Relaxed surfaces of Si4O7Te (Cmc21)

Miller indices refer to the conventional cell with roughly a = 19.7 Å, b = 22.4 Å, c = 5.0 Å. A slab's termination, or an adsorbate's site, needn't be the most stable one. Unless it was free, the lattice is the bulk crystal's, which may come from another functional.

A (041) slab (84 O, 48 Si and 12 Te atoms), relaxed in r2SCAN with the first 60 atoms held:
144
Lattice="17.9713 0 0 -7.535 16.3154 0 0 0 26.1169" pbc="T T F"
Te 1.388 2.799 10.889
Te 8.477 13.882 10.889
O -1.672 8.746 11.147
O -3.33 13.626 11.115
O 1.795 14.167 11.147
Si 5.973 1.092 11.219
Si 11.949 10.434 11.219
O 3.243 9.421 11.333
O 4.357 1.063 11.379
O 11.297 11.914 11.379
Te 6.997 3.333 11.469
Te 10.344 8.565 11.469
O 3.359 5.497 11.873
O 6.854 10.961 11.873
Si 3.019 1.476 12.2
Si 10.362 12.955 12.2
O 6.667 0.193 12.366
O 13.057 10.182 12.366
O 2.207 0.134 12.585
O 11.24 14.256 12.585
Si -1.308 8.928 12.706
Si -3.079 13.465 12.705
Si 1.783 13.759 12.706
O -0.157 10.053 12.811
O 1.244 12.243 12.811
Si 3.507 9.252 12.918
O -3.063 11.911 13.11
O -1.661 14.102 13.11
Si 3.006 6.165 13.309
O -0.796 7.547 13.348
O 3.526 7.695 13.315
O 4.929 9.888 13.315
Si 6.099 11.002 13.309
O 3.251 13.873 13.348
Si -5.613 15.086 13.387
O 3.515 2.238 13.542
O 1.393 6.118 13.459
O -2.646 9.369 13.483
Si -3.783 10.511 13.458
O 9.878 12.186 13.542
O 5.466 12.485 13.459
O -4.256 14.218 13.513
O 0.821 14.79 13.483
Si -0.693 15.343 13.458
Si 0.966 10.878 13.609
O 2.325 10.008 13.72
Si 0.062 6.543 14.276
Si 4.523 13.516 14.276
Te -1.428 4.6 14.648
Te 5.662 15.683 14.648
O -4.488 10.547 14.905
O -6.146 15.427 14.874
O -1.02 15.967 14.905
Si 3.158 2.893 14.978
Si 9.134 12.235 14.978
O 1.541 2.864 15.138
O 0.428 11.222 15.092
O 8.482 13.715 15.138
Te 4.182 5.134 15.228
Te 7.529 10.366 15.228
Te 4.832 1.862 7.333
O 1.147 6.927 7.286
Te 10.848 11.093 7.33
Si -3.267 8.502 7.444
O 4.346 12.446 7.402
O -0.134 12.542 7.535
O -0.615 15.271 7.624
O -3.693 10.11 7.752
Si 0.324 14.029 7.844
O 10.046 9.463 8.228
O 6.002 3.201 8.267
Si -4.8 11.045 8.459
Si -1.85 16.067 8.478
O -2.215 8.155 8.649
O 1.69 14.22 8.584
Si 1.491 7.156 8.755
Si 4.589 11.924 8.817
O -4.12 12.512 8.777
O -2.89 14.855 8.793
O -0.768 10.222 9.042
Si -0.377 11.738 9.025
O 2.841 8.093 9.077
O 4.345 10.301 9.089
O 6.436 5.764 9.225
O 7.884 8.047 9.229
Si 5.732 4.231 9.5
Si 6.506 7.323 9.481
Si 9.035 9.301 9.483
Si -1.048 8.698 9.639
O 6.052 12.162 9.571
O -1.55 12.71 9.577
Si -3.018 13.406 9.559
O 4.16 4.474 9.668
O 1.839 5.805 9.69
O 0.309 7.885 9.695
O 8.186 10.64 9.694
O 6.358 0.35 9.811
O 12.75 10.321 9.834
O 0.994 12.03 9.809
Si 3.83 9.027 9.863
Si 2.116 13.217 9.881
O 3.576 12.654 9.957
O 5.271 8.077 10.055
Si 2.785 4.837 10.496
Si 7.266 11.732 10.49
O 0.582 7.312 15.584
O 4.039 12.723 15.582
Si 0.281 3.454 15.992
Si 7.419 14.612 15.993
O 3.849 1.988 16.124
O 10.244 11.989 16.127
Si -5.796 15.205 16.445
O -0.58 2.026 16.468
Si -4.061 10.732 16.471
Si -1.016 15.501 16.472
O 8.352 15.993 16.467
O -2.851 11.762 16.562
O -1.447 13.97 16.554
Si 17.222 0.479 16.654
Si 0.746 11.018 16.701
O -5.843 13.686 16.877
O -4.441 15.887 16.878
Si 0.141 7.972 16.988
Si 3.258 12.842 16.989
O -1.448 8.201 17.056
O -3.725 9.268 17.085
O 0.856 9.417 17.104
O 2.248 11.585 17.104
O 2.383 14.188 17.062
O 0.455 15.8 17.087
O 5.558 0.262 17.227
O 0.814 4.351 17.206
O 12.53 11.157 17.229
O 6.826 13.754 17.206
O -7.052 16.002 17.198
Si 4.061 0.838 17.271
Si 11.386 12.278 17.263
O -0.401 11.757 17.502
Si -1.819 12.659 17.539
Si -2.948 8.012 17.747
Si 1.91 15.615 17.771
Te 0.757 5.921 18.49
Te 5.379 13.14 18.489
O -2.357 13.008 18.932

A (131) slab (84 O, 48 Si and 12 Te atoms), relaxed in r2SCAN with the first 53 atoms held:
144
Lattice="15.7187 0 0 5.3961 17.142 0 0 0 26.9915" pbc="T T F"
O 11.839 11.593 11.22
O 16.524 15.392 11.332
Si 16.71 5.888 11.466
Te 12.671 4.007 11.599
O 15.626 10.522 11.681
Si 13.975 1.914 11.825
O 8.384 12.517 12.019
O 15.499 2.118 12.351
Te 2.561 4.199 12.369
O 5.816 15.553 12.525
O 15.835 6.67 12.59
O 4.769 10.51 12.69
Si 12.219 11.843 12.778
O 13.135 1.018 12.872
O 12.624 13.406 12.911
Si 16.209 15.109 12.887
Si 15.012 10.439 13.173
O 13.474 10.903 13.167
O 14.627 15.07 13.162
O 16.877 13.693 13.271
Si 16.545 2.769 13.407
Si 8.752 12.775 13.573
O 15.078 8.927 13.717
O 9.173 14.337 13.721
Te 11.784 16.628 13.681
O 18.479 11.719 13.82
Si 13.22 14.614 13.808
O 16.833 16.316 13.75
Si 15.756 7.487 13.99
Si 5.212 15.48 14.023
O 19.394 15.946 14.025
Si 18.235 17.067 14.012
O 1.672 1.583 14.105
Si 4.024 10.757 14.098
O 15.873 11.406 14.139
Si 17.111 12.442 14.25
Te 10.454 11.165 14.377
O 15.659 3.555 14.513
O 17.28 7.671 14.507
O 7.439 12.461 14.458
O 5.278 13.973 14.575
Si 9.759 15.555 14.619
O 3.535 9.372 14.748
O 8.672 16.749 14.655
O 6.068 16.445 14.994
Si 1.911 0.335 15.09
O 5.078 11.434 15.109
Si 6.05 12.714 15.223
O 13.448 14.037 15.31
O 12.737 0.695 15.422
Si 18.32 8.332 15.556
Te 14.281 6.452 15.689
O 17.236 12.967 15.771
O 10.667 8.965 6.803
O 15.365 13.105 7.626
Te 15.87 2.338 8.153
O 7.416 9.42 8.21
Si 10.873 9.272 8.278
O 19.308 16.518 8.359
Si 18.546 15.15 8.519
O 3.356 8.027 8.65
O 19.334 13.776 8.585
O 14.415 3.6 8.705
Si 14.578 12.58 8.833
O 11.101 10.726 8.926
O 17.028 15.163 8.88
O 12.926 12.665 8.96
O 11.996 8.263 9.085
Si 14.915 0.319 9.344
O 13.63 6.165 9.255
Te 8.711 8.26 9.335
O 14.814 10.985 9.251
Te 10.023 13.969 9.379
Si 13.386 7.705 9.484
O 16.849 9.274 9.641
Si 7.094 10.13 9.626
Si 11.632 12.061 9.667
O 7.461 11.677 9.759
Si 14.274 4.734 9.852
Si 18.19 8.295 9.863
O 5.57 16.347 10.009
Si 19.204 13.065 10.13
O 14.43 8.585 10.225
Si 15.515 9.912 10.18
O 15.04 13.511 10.187
Si 16.443 14.241 10.173
O 4.086 11.618 10.327
O 5.802 9.715 10.441
O 17.636 13.147 10.441
O 13.99 1.029 10.454
O 15.697 5.104 10.466
Si 8.073 13.002 10.508
O 6.894 14.133 10.526
O 17.555 6.97 10.67
O 19.999 14.207 10.974
Si 5.671 15.051 11.006
O 3.23 9.158 11.103
Si 4.41 10.207 11.135
Si 15.606 4.407 15.898
O 9.942 15.019 16.15
O 2.08 0.834 16.615
O 17.047 4.601 16.574
Te 4.113 6.69 16.578
O 17.401 9.203 16.564
O 6.384 12.984 16.782
Si 13.873 14.37 16.84
Si 12.155 0.312 16.916
O 14.685 3.42 16.915
O 14.225 15.927 16.93
O 10.598 0.558 17.08
O 15.073 13.387 17.247
Te 7.545 2.233 17.268
Si 16.606 12.856 17.282
O 18.113 16.024 17.288
Si 14.35 2.006 17.477
O 19.921 14.149 17.584
Si 2.206 5.509 17.666
Si 10.396 15.329 17.672
O 15.487 0.977 17.767
O 12.895 1.557 17.789
O 16.493 11.307 17.8
Si 5.46 1.389 17.874
O 10.578 16.926 17.881
Si 17.415 9.986 17.97
Si 14.734 17.092 18.044
Si 1.397 1.037 18.058
Si 5.44 13.291 18.074
O 16.831 6.589 18.215
O 18.903 10.535 18.333
O 17.473 13.722 18.298
O 4.204 2.197 18.364
Si 18.643 14.892 18.411
Te 12.091 13.781 18.518
O 9.028 14.938 18.579
O 2.902 4.538 18.72
Si 7.532 15.298 18.824
O 1.701 2.313 18.901
O 5.172 11.969 18.934
O 7.114 16.794 18.893
O 6.482 14.185 19.039
Si 3.161 3.074 19.54
Te 16.743 8.082 19.535
Si 4.346 10.66 19.499
O 19.064 15.441 19.776

A (201) slab (84 O, 48 Si and 12 Te atoms), relaxed in r2SCAN with the first 53 atoms held:
144
Lattice="15.7187 0 0 -0.5681 15.7084 0 0 0 27.6621" pbc="T T F"
O -0.316 12.868 11.384
O 1.721 3.498 11.605
O 5.464 15.059 11.593
Si 11.356 2.789 11.67
O 4.282 3.944 11.722
Te 9.331 4.192 11.923
Si 7.287 0.242 12.085
O 11.122 1.256 12.137
Si 14.914 14.241 12.06
O 1.493 11.199 12.39
Si 2.88 4.208 12.472
O 15.047 3.052 12.599
O 12.443 3.507 12.625
O 2.584 5.781 12.614
Te 8.483 14.278 12.554
O 3.064 14.614 12.593
O 0.459 15.059 12.638
Si 1.744 7.158 12.661
O 0.22 6.874 13.148
O 13.859 13.874 13.22
Si 10.753 0.202 13.309
O 6.882 1.114 13.389
Si 13.808 3.622 13.466
Si 1.827 15.174 13.471
O 11.498 15.024 13.616
O 2.629 1.012 13.837
O 14.047 5.17 13.825
Si 1.572 10.615 13.902
O 2.982 3.588 13.954
Te 3.047 8.642 14.154
Si 14.893 6.456 14.316
Si 12.888 14.584 14.292
O 0.048 10.326 14.368
O 10.333 1.062 14.622
Si 3.297 2.196 14.704
O 4.879 1.957 14.845
O 13.689 2.756 14.825
Te 13.157 8.16 14.785
O 1.702 14.313 14.831
O 14.228 0.168 14.87
Si 6.286 1.167 14.892
O 2.25 11.727 14.857
O 5.489 15.342 15.38
Si 14.727 9.919 15.54
O 12.559 13.517 15.452
O 0.06 6.083 15.62
Si 14.293 1.54 15.703
Si 2.316 13.096 15.698
O 13.793 11.199 15.847
Si 9.746 1.12 16.133
O 0.111 1.829 16.069
O 3.854 13.391 16.057
O 2.673 2.275 16.186
Te 13.688 4.209 4.803
O 8.046 2.01 6.34
O 3.398 5.356 6.884
Si 14.234 4.138 7.009
Te 11.126 0.87 7.338
Si 8.944 2.014 7.556
O 15.44 4.916 7.749
O 3.209 0.712 7.947
Te 4.257 10.897 8.064
O 13.475 3.317 8.178
Si 3.377 5.751 8.351
O 2.222 13.799 8.519
O 3.662 7.471 8.554
Si 3.009 8.875 8.58
O 5.935 0.621 8.733
Si 4.532 1.201 8.811
Si 12.755 2.02 8.843
O 1.457 8.976 8.897
Si 1.926 15.346 8.909
O 13.97 0.901 8.975
O 8.657 2.707 8.984
Si 0.341 5.433 9.148
O 0.342 15.564 9.114
O 1.938 5.508 9.19
O 4.518 5.226 9.43
O -0.228 6.947 9.411
Si 2.831 12.556 9.373
O 4.168 2.619 9.459
Si 15.297 0.53 9.83
O 1.579 11.726 9.932
Si 0.502 8.232 10.036
O 12.088 2.585 10.213
Si 4.875 3.88 10.206
O 3.027 15.665 10.212
O 6.474 3.61 10.31
O 0.137 1.897 10.428
Si 7.878 2.824 10.401
O 15.439 4.52 10.351
O 3.822 13.199 10.504
Te 14.484 9.836 10.686
O 14.229 15.181 10.946
O 7.728 1.319 10.98
Si 0.514 11.514 11.142
Si 0.19 3.265 11.249
O 1.585 7.837 11.188
Si 3.928 14.66 11.229
Te 7.714 2.491 16.423
Si 13.471 12.66 16.479
O 14.897 13.408 16.593
Si 4.855 14.517 16.646
O 8.905 15.25 16.562
O 13.258 1.398 16.919
Si 1.289 2.551 16.931
O -0.202 9.434 16.863
O 1.153 4.145 17.01
Si 0.262 5.484 17.112
O 1.621 12.878 17.123
O 10.715 1.676 17.31
O 14.54 4.984 17.685
Te 6.399 12.77 17.661
O 3.958 15.43 17.691
Si 0.267 13.482 17.773
Si 9.348 14.331 17.775
O 12.738 12.663 17.902
Si 12.157 1.99 17.961
O 12.358 3.591 18.119
O 0.551 15.038 18.056
O 10.819 14.353 18.226
O 1.48 1.92 18.389
Si -0.168 8.828 18.368
O 8.168 13.49 18.377
Te 1.582 7.056 18.535
O 13.414 15.146 18.547
Si 13.825 3.992 18.748
O 14.159 8.014 18.715
O 14.608 2.546 18.909
Si 12.364 13.893 18.967
Si 1.305 0.504 19.132
O -0.095 12.621 19.078
Si 14.197 0.907 19.256
Si 3.76 15.704 19.297
O 12.555 1.282 19.391
O 0.036 10.051 19.396
O 2.799 0.207 19.767
O 15.656 0.607 20.027
O 5.529 0.019 20.214
Si 13.529 7.595 20.155
Si -0.278 11.458 20.257
O 12.239 13.598 20.453
Te 13.514 5.24 20.889
O 13.032 8.603 21.172

A (021) slab (84 O, 48 Si and 12 Te atoms), relaxed in r2SCAN with the first 52 atoms held:
144
Lattice="15.7187 0 0 -3.7868 15.2557 0 0 0 28.0478" pbc="T T F"
O 9.513 0.056 11.726
O 14.169 6.01 11.726
O 1.373 3.011 11.835
O 9.34 13.198 11.835
Si -1.647 9.937 12.277
Si -0.903 13 12.281
Si 1.891 14.46 12.277
O -0.968 11.399 12.4
O 0.636 13.45 12.4
O 5.273 0.674 12.824
O 12.548 9.976 12.824
O 12.08 2.846 13.028
O 1.019 0.853 13.247
O 11.349 14.061 13.247
Si 1.687 2.321 13.257
Si -1.475 6.408 13.293
Si 10.086 13.059 13.257
Si 5.357 15.144 13.293
O 3.27 2.21 13.512
O 10.575 11.55 13.512
O -1.764 13.674 13.471
Te -0.171 8.485 13.636
Te 3.655 13.378 13.636
O 8.723 1.354 13.854
O 12.72 6.463 13.854
Si -3.001 14.641 13.856
Si 4.676 1.597 14.012
Si 11.509 10.332 14.012
O -0.635 5.264 14.061
O 6.67 14.604 14.061
O 1.063 3.253 14.413
Te 6.112 3.571 14.43
Te 9.939 8.464 14.43
O 9.031 13.44 14.413
Si 12.684 2.373 14.452
O 12.619 0.774 14.579
O 14.221 2.822 14.579
Si -0.339 3.906 14.866
Si 8.06 14.643 14.866
Si 8.137 2.285 15.046
Si 11.674 6.808 15.046
O 4.448 0.639 15.305
O 12.384 10.785 15.305
O 9.224 3.427 15.401
O 10.828 5.477 15.401
O -3.126 14.739 15.462
O 11.829 3.043 15.646
Si 10.589 4.012 16.015
O 7.903 1.315 16.322
O 12.56 7.269 16.322
O -0.237 4.27 16.431
O 7.731 14.457 16.431
Te 0.879 6.738 6.933
O 11.187 11.432 7.114
O 7.944 14.616 7.113
O 2.722 1.894 7.429
Si -0.09 8.68 7.633
O 0.792 10.11 7.607
Te 5.591 12.168 7.671
O 2.138 12.368 7.93
Si 3.565 13.207 8.049
Si 0.791 11.594 8.124
O -1.505 9.095 8.22
Si 7.275 14.254 8.427
O 3.245 14.714 8.362
Si 11.621 11.856 8.515
Si 3.34 1.097 8.577
O -2.905 13.036 8.634
O 14.273 2.277 8.748
O -0.807 14.724 8.659
O 4.986 1.049 8.807
O -0.428 12.169 8.865
Si -0.681 3.639 9.031
O 10.059 0.043 9.186
O 14.265 4.971 9.318
Si -1.519 13.448 9.252
O 0.84 3.532 9.397
O 12.318 10.602 9.413
Si 6.296 0.465 9.472
Si 13.149 9.271 9.474
Te 11.657 7.262 9.585
O 10.511 12.394 9.623
O 7.996 13.39 9.617
O 10.01 14.979 9.891
Si 14.412 1.164 10.03
Te 7.757 2.403 9.973
O 2.849 1.688 10.087
Si 9.494 13.443 10.226
O 0.276 1.134 10.314
Si 9.755 1.002 10.435
Si 1.424 2.297 10.379
Si 13.208 5.569 10.49
O 11.025 1.987 10.729
O 2.259 14.661 10.701
O -1.587 9.35 10.772
O 12.298 4.282 10.862
O -1.525 13.449 10.866
O 13.655 2.022 11.183
Si 12.232 2.767 11.437
Si 3.899 0.68 16.848
Si 12.432 11.304 16.841
O -2.458 12.675 16.942
Si -2.603 14.304 16.925
O 3.384 2.203 17.124
O -1.116 14.921 17.085
Te 4.439 5.589 17.214
O 10.872 11.567 17.306
O 10.518 4.119 17.62
O -0.289 1.991 17.673
Si 0.127 3.506 17.833
O 13.42 0.328 17.864
Si 7.346 1.413 17.855
Si 12.445 7.707 17.874
Si 8.409 14.571 17.896
Si 3.266 3.545 18.038
O 6.777 2.928 18.086
O -3.631 14.728 18.062
O 1.663 3.751 18.329
O 10.883 7.573 18.262
O 8.935 13.07 18.323
Te -2.097 9.801 18.423
Te 1.818 15.008 18.397
Si 9.86 11.81 18.517
Si 14.879 0.7 18.614
Si 5.793 4.073 18.714
O 13.386 6.555 18.65
O 8.624 1.081 18.795
O -0.896 4.307 18.916
O 7.171 14.922 18.883
Si 13.464 5.053 19.075
Si 10.68 3.748 19.18
O 4.388 3.36 19.263
O 10.88 2.193 19.461
O 8.654 6.8 19.47
Si 10.03 0.797 19.587
O 12.154 4.399 19.607
O 6.761 4.892 19.74
Si 10.075 7.631 19.708
Te 8.795 9.935 19.812
O 9.424 4.334 19.982
O 10.3 11.363 20.007
O 14.813 0.989 20.112
Si 8.223 5.423 20.28
O 10.927 7.385 20.955

A (151) slab (112 O, 64 Si and 16 Te atoms), relaxed in r2SCAN with the first 97 atoms held:
192
Lattice="17.9713 0 0 -7.6211 18.502 0 0 0 29.5594" pbc="T T F"
Si 5.44 11.891 11.46
O 7.052 11.875 11.616
O 7.585 1.153 11.717
O 1.779 5.851 11.75
Si -0.688 18.173 11.861
O 6.239 5.838 11.976
O -5.038 16.506 12.133
O 8.018 17.204 12.178
Si 8.52 2.339 12.31
Si 8.384 12.457 12.33
O 12.028 0.32 12.394
O 7.642 3.691 12.422
O 4.931 8.093 12.486
Te 0.917 16.394 12.486
Si -0.872 3.229 12.641
Si 3.99 2.941 12.7
O 2.572 3.646 12.967
Si 6.524 4.667 13.039
O -1.796 18.159 13.035
O -0.334 1.766 13.053
Si 1.603 4.932 13.056
Te 9.873 10.63 13.089
O 15.631 3.471 13.247
O 0.09 4.396 13.193
O 5.167 3.842 13.338
O 3.973 1.501 13.412
Te 4.264 11.271 13.549
O 7.902 13.472 13.504
O -6.553 18.123 13.498
O 13.416 2.134 13.637
Si -5.403 17 13.623
Si 12.783 0.651 13.792
O 9.004 1.858 13.779
Si 5.287 9.026 13.759
Si 7.754 17.361 13.765
O 6.904 9.03 13.921
Si 4.694 0.201 14.038
O 6.332 18.064 14.024
Si -0.055 0.591 14.111
Si 14.359 3.309 14.228
Te 13.22 5.507 14.152
O 1.931 5.838 14.346
O -4.064 17.59 14.295
O 7.056 5.302 14.426
O 8.936 18.264 14.396
O -5.915 15.779 14.532
O 7.735 15.917 14.47
Si 8.242 9.601 14.642
Si 8.255 14.418 14.774
O 9.868 14.402 14.931
O 10.4 3.68 15.032
O 4.594 8.378 15.064
Si 9.748 2.198 15.176
O 9.054 8.365 15.291
O 5.398 0.53 15.447
O 0.483 1.229 15.493
Si 11.335 4.866 15.624
Si 11.199 14.984 15.644
O 14.843 2.847 15.709
O 10.457 6.217 15.736
Te 11.353 0.419 15.8
O 7.746 10.619 15.8
Si 6.805 5.468 16.015
Si 1.943 5.756 15.956
O 8.64 2.184 16.35
O 5.387 6.173 16.282
O 2.482 4.293 16.367
Si 9.339 7.193 16.354
Si 4.419 7.459 16.37
Te -5.283 13.157 16.403
O 2.905 6.923 16.508
O 0.475 5.998 16.561
O 6.789 4.028 16.727
O 7.982 6.369 16.653
O 3.883 2.148 16.812
O 10.717 15.998 16.819
Si 5.034 1.025 16.937
Te 7.079 13.798 16.863
O -1.74 4.661 16.952
Si 0.219 1.386 17.079
Si 15.598 3.178 17.106
O 11.819 4.385 17.094
Si 8.103 11.553 17.074
O 9.72 11.557 17.236
O 16.769 2.089 17.339
Si 7.509 2.728 17.352
Si 2.76 3.118 17.426
Si -0.797 5.836 17.542
Te -1.936 8.034 17.466
O 6.372 1.615 17.609
O 1.401 2.289 17.71
O 9.872 7.829 17.74
O 4.746 8.365 17.661
O -3.1 18.305 17.847
O -7.421 18.444 17.784
Si 11.057 12.128 17.956
Si -6.901 16.945 18.089
Si 0.201 2.132 7.296
O 1.326 3.495 7.304
O 14.434 0.883 7.695
Te 0.35 17.94 7.85
O 1.107 0.899 7.971
Si 2.301 4.027 8.398
O -0.773 2.676 8.504
Si -3.543 15.381 8.59
O -3.031 16.991 8.597
O 3.605 3.192 8.699
O 10.135 13.947 8.798
Si -1.916 18.06 9.042
O 5.038 1.057 9.084
O 1.198 16.605 9.104
Si 14.316 0.658 9.216
O 2.091 5.344 9.212
Si 1.237 0.425 9.528
Te 5.811 9.003 9.629
Te 2.296 8.73 9.75
O 7.053 17.616 9.719
Si 3.916 1.981 9.78
O -4.583 15.318 9.849
O -6.123 17.382 9.799
O 12.845 0.952 9.921
Si 16.811 2.099 9.968
O 2.534 1.243 10.119
O 15.316 1.596 10.157
Si 9.74 14.405 10.218
O -0.101 0.895 10.293
O 8.397 15.392 10.296
O 3.012 18.111 10.327
Si 2.528 6.43 10.433
O 5.059 10.735 10.376
O 3.348 15.502 10.374
Si 2.177 16.75 10.378
O -1.447 17.696 10.538
O 4.118 6.146 10.705
Si -5.731 16.086 10.707
Te 10.399 2.97 10.83
Si 4.738 14.923 10.804
Si 7.46 16.55 10.802
Si 11.606 0.795 10.887
O 4.852 13.362 10.933
O -0.883 3.3 11.034
O 10.929 15.234 11.04
O 4.378 2.721 11.135
O 5.958 15.797 11.191
Si 5.322 7.028 11.341
O 9.314 13.212 11.291
O 7.416 10.898 18.388
O -5.316 17.077 18.404
Si 12.507 4.695 18.529
O 13.155 6.214 18.507
O 8.231 3.056 18.744
O 11.811 10.8 18.688
O 3.141 3.797 18.865
O -0.341 5.397 19.015
O 10.652 13.26 19.035
Te 14.164 2.95 19.125
Si 14.306 7.23 19.06
Si -3.945 17.675 19.077
Si 9.493 7.844 19.321
Si 4.894 8.122 19.266
O 13.418 8.679 19.283
Si 12.014 9.361 19.26
O 5.601 6.715 19.531
O 8.212 8.713 19.63
O 11.351 4.617 19.668
Si 7.213 10.008 19.741
O 5.712 9.422 19.813
Te 10.267 15.091 19.849
O 3.103 0.59 19.873
O 9.409 6.384 19.947
O 3.402 8.167 19.903
O 0.971 7.483 20.04
O 10.826 8.626 19.962
Si 1.928 8.839 20.071
O 6.471 4.314 20.209
Si 7.737 3.345 20.265
Si 0.348 6.031 20.333
Si 2.921 4.277 20.414
O 14.897 6.67 20.433
Te -2.576 16.465 20.619
Si 10.158 5.117 20.67
O 1.498 4.982 20.757
Si 5.718 5.669 20.839
O 4.131 5.127 20.944
Si 3.685 1.562 20.951
O 7.394 1.918 20.966
O 9.071 3.973 20.978
O 2.819 2.838 21.251
O 5.025 1.407 21.71
Si 6.637 0.731 21.815
Te -1.7 6.311 21.844
O 6.347 6.26 22.107

A (331) slab (84 O, 48 Si and 12 Te atoms), relaxed in r2SCAN with the first 74 atoms held:
144
Lattice="14.8923 0 0 2.2983 21.0753 0 0 0 27.5774" pbc="T T F"
O 1.977 2.094 11.441
Te 7.723 3.283 11.44
O 5.615 0.524 11.524
Si 2.955 3.378 11.524
O 1.396 7.565 11.507
O 4.487 2.903 11.622
Te 3.685 10.178 11.573
Si 15.2 13.077 11.62
O 4.048 20.553 11.552
Si 3.519 17.112 11.711
Si 7.811 19.989 11.722
O 9.259 0.251 11.794
O 14.087 6.098 11.769
O 10.815 2.342 12.018
Si 11.467 19.723 12.009
Si 12.383 2.68 12.103
O 15.214 19.006 12.108
Si 5.723 2.012 12.16
O 6.376 19.589 12.342
Si 9.379 1.733 12.434
O 1.58 13.716 12.393
Si 1.99 8.659 12.549
O 3.104 15.834 12.591
O 12.539 4.16 12.718
O 4.129 18.221 12.706
Si 4.808 19.683 12.677
O 2.563 4.24 12.832
O 12.703 19.207 12.912
O 13.143 1.577 13.001
Si 13.672 5.251 13.069
O 15.611 9.448 13.169
Te 13.506 12.14 13.164
Te 9.467 19.035 13.297
Si 2.168 14.817 13.425
Si 14.236 19.121 13.389
O 14.951 4.458 13.649
O 2.794 7.885 13.717
O 5.633 1.838 13.768
O 9.278 1.575 14.048
Si 1.591 4.367 14.119
O 15.794 15.609 14.065
O 4.652 20.335 14.141
O 13.062 6.273 14.153
Si 15.023 10.506 14.242
O 14.627 20.451 14.218
Si 13.301 0.665 14.314
O 14.396 17.826 14.328
O 14.834 0.198 14.416
O 5.615 4.125 15.035
O 1.977 5.695 14.952
Te 7.723 6.884 14.951
Si 2.955 6.978 15.035
O 1.396 11.166 15.019
O 1.749 3.079 15.064
O 4.487 6.504 15.133
Te 3.685 13.779 15.084
Si 15.2 16.678 15.131
Si 5.513 2.515 15.233
Si 3.519 20.713 15.223
O 9.259 3.852 15.305
O 14.087 9.699 15.28
Si 9.169 2.249 15.52
O 10.815 5.943 15.529
O 12.915 1.532 15.62
Si 12.383 6.281 15.615
Si 5.723 5.613 15.672
O 4.078 2.115 15.853
Si 9.379 5.334 15.945
O 16.472 17.317 15.905
Si 1.99 12.26 16.06
O 3.104 19.435 16.103
O 1.83 0.747 16.217
Si 2.509 2.208 16.189
O 12.539 7.761 16.229
O 15.048 20.242 7.108
Si 12.005 16.266 7.69
Si 0.915 1.842 7.956
O 1.258 3.557 8.206
O 11.469 17.637 8.343
O 14.24 1.899 8.423
O 12.747 19.913 8.507
Si 14.406 20.137 8.506
Te 9.164 20.221 8.725
O 13.022 15.684 8.96
Si 11.462 19.131 9.031
O 1.753 1.009 9.139
Si 1.479 4.618 9.324
O 12.266 0.392 9.502
O 15.074 18.923 9.451
O 15.506 5.884 9.615
Te 13.822 8.913 9.709
Si 13.482 1.383 9.758
O 2.745 4.373 10.246
Si 13.975 15.594 10.189
O 8.174 19.373 10.252
O 12.983 2.685 10.608
O 4.584 16.723 10.617
O 11.571 18.893 10.632
O 14.615 0.714 10.722
Si 1.328 0.773 10.706
Si 14.944 7.049 10.745
O 15.64 11.894 10.696
Si 15.581 18.205 10.769
O 14.243 14.222 10.852
O 14.645 16.817 10.854
O 2.186 17.728 10.933
O 2.579 7.867 16.334
Si 13.927 8.501 16.269
O 10.4 1.754 16.43
O 15.59 13.229 16.397
O 13.248 5.257 16.49
Te 7.165 1.575 16.819
Te 14.364 14.761 16.752
Si 11.935 1.826 16.87
Si 2.217 18.383 16.963
O 5.508 5.426 17.273
O 15.047 8.03 17.25
O 2.564 11.461 17.322
O 15.733 19.389 17.333
O 9.022 5.127 17.53
O 2.342 2.93 17.627
O 12.324 3.143 17.646
Si 1.773 8.018 17.699
O 12.086 0.535 17.904
Si 13.239 4.494 17.986
O 14.791 3.825 18.09
Si 15.554 20.632 18.249
Si 5.894 9.374 18.458
O 4.515 10.208 18.456
Si 5.738 6.236 18.645
O 2.07 6.626 18.552
O 5.297 7.784 18.628
O 2.059 9.261 18.608
Si 1.181 3.169 18.737
Si 2.947 10.728 18.751
Te 3.258 17.759 19.018
Te 8.263 5.998 19.138
O 12.819 5.388 19.154
Si 2.874 5.48 19.253
O 4.419 5.557 19.541
O 16.436 21.035 19.467
O 0.955 1.815 19.575
O 2.012 4.261 19.729
Si 0.729 0.315 20.25
